Relaxed structures from a DFT study of these cases:
- solid W(C5Me5)(CF3)(CO)3 (CF3 has SMILES F[C-](F)F); molecular crystal, 4 formula units per primitive cell
- gaseous W(C5Me5)(CF3)(CO)3 (CF3 has SMILES F[C-](F)F); 4 formula units per primitive cell

They can include metastable forms, forms that only their symmetry keeps from distorting, and reference structures, such as a clean host or a free molecule. Many lattices were held, and may come from another functional.

The crystal (WC14H15O3F3), relaxed in rev-vdW-DF2 with the lattice free:
{"group": "Pna2_1", "cell": {"a": 16.766, "b": 9.739, "c": 9.058}, "sites": [["C", "4a", 0.0087, 0.4571, 0.0371], ["C", "4a", 0.0229, 0.7353, 0.7305], ["C", "4a", 0.0422, 0.6116, 0.6506], ["C", "4a", 0.0506, 0.1791, 0.2122], ["C", "4a", 0.0797, 0.8587, 0.9641], ["C", "4a", 0.0819, 0.7525, 0.8449], ["C", "4a", 0.1048, 0.7872, 0.3858], ["C", "4a", 0.1133, 0.5536, 0.713], ["C", "4a", 0.1264, 0.9743, 0.5943], ["C", "4a", 0.1381, 0.6405, 0.8332], ["C", "4a", 0.149, 0.4181, 0.6716], ["C", "4a", 0.2047, 0.6106, 0.9383], ["C", "4a", 0.2404, 0.7045, 0.5039], ["C", "4a", 0.2411, 0.8613, 0.7202], ["F", "4a", 0.0255, 0.8303, 0.371], ["F", "4a", 0.1068, 0.6647, 0.3069], ["F", "4a", 0.1469, 0.8784, 0.296], ["H", "4a", 0.0272, 0.4878, 0.4546], ["H", "4a", 0.0398, 0.0711, 0.2412], ["H", "4a", 0.0427, 0.822, 0.057], ["H", "4a", 0.0472, 0.5329, 0.0934], ["H", "4a", 0.0472, 0.3835, 0.979], ["H", "4a", 0.0535, 0.9555, 0.9247], ["H", "4a", 0.0731, 0.1827, 0.0983], ["H", "4a", 0.0981, 0.2174, 0.2859], ["H", "4a", 0.1178, 0.3343, 0.7301], ["H", "4a", 0.1394, 0.881, 0.0079], ["H", "4a", 0.1433, 0.3979, 0.5525], ["H", "4a", 0.1833, 0.5429, 0.0274], ["H", "4a", 0.2125, 0.412, 0.7015], ["H", "4a", 0.2276, 0.7044, 0.9911], ["H", "4a", 0.2454, 0.0586, 0.3831], ["O", "4a", 0.1112, 0.0911, 0.5856], ["O", "4a", 0.2041, 0.4102, 0.2804], ["O", "4a", 0.205, 0.16, 0.9395], ["W", "4a", 0.148, 0.7748, 0.6216]]}

A free molecule (14 C, 3 F, 15 H, 3 O and 1 W atoms), relaxed in rev-vdW-DF2:
36
pbc="F F F"
H -2.483 2.563 0.442
H -2.88 0.958 1.104
H -3.011 1.256 -0.641
H -1.856 1.111 -2.611
H -0.244 0.896 -3.321
H -0.72 2.477 -2.663
H -0.154 2.023 2.89
H -1.383 0.735 2.85
H 0.305 0.335 3.223
H 1.935 0.401 -2.837
H 3.051 -0.012 -1.52
H 2.713 1.693 -1.895
H 2.94 1.317 1.641
H 3.254 -0.19 0.752
H 2.322 -0.231 2.263
O 1.981 -3.365 0.234
O 0.307 -2.284 -3.175
O -3.067 -2.123 -1.129
F -2.093 -1.523 2.116
F -0.037 -2.083 2.656
F -1.278 -3.459 1.489
C 1.14 -2.579 0.051
C 0.116 -1.874 -2.097
C -1.995 -1.811 -0.795
C -2.415 1.477 0.255
C -0.797 1.387 -2.509
C -0.34 0.972 2.606
C 2.262 0.688 -1.827
C 2.502 0.347 1.346
C -0.945 -2.127 1.598
C -0.985 1.067 0.081
C -0.256 1.015 -1.161
C -0.056 0.811 1.147
C 1.122 0.699 -0.854
C 1.236 0.56 0.575
W -0.191 -1.127 -0.283

A free molecule (14 C, 3 F, 15 H, 3 O and 1 W atoms), relaxed in rev-vdW-DF2:
36
pbc="F F F"
H 3.02 -0.534 -2.081
H 3.276 -1.005 -0.387
H 3.209 0.713 -0.829
H 1.805 2.438 -1.359
H 0.103 2.943 -1.315
H 0.761 2.157 -2.77
H 0.338 -3.363 0.467
H 1.002 -3.38 -1.182
H 2.002 -2.817 0.176
H -2.08 2.162 -1.237
H -3.065 0.745 -0.824
H -2.37 0.898 -2.457
H -2.401 -2.354 -1.335
H -2.945 -1.377 0.049
H -1.863 -2.762 0.31
O 1.898 2.713 2.063
O 2.542 -1.117 2.767
O -1.346 -1.342 3.419
F -2.694 1.233 1.606
F -1.366 2.883 1.022
F -1.345 2.129 3.079
C 1.239 1.797 1.773
C 1.665 -0.612 2.183
C -0.777 -0.721 2.614
C 2.775 -0.275 -1.037
C 0.788 2.16 -1.667
C 0.982 -2.814 -0.234
C -2.183 1.08 -1.383
C -2.089 -1.926 -0.367
C -1.392 1.704 1.77
C 1.289 -0.279 -0.837
C 0.398 0.815 -1.133
C 0.481 -1.422 -0.475
C -0.949 0.339 -0.979
C -0.903 -1.03 -0.552
W 0.193 0.219 1.141
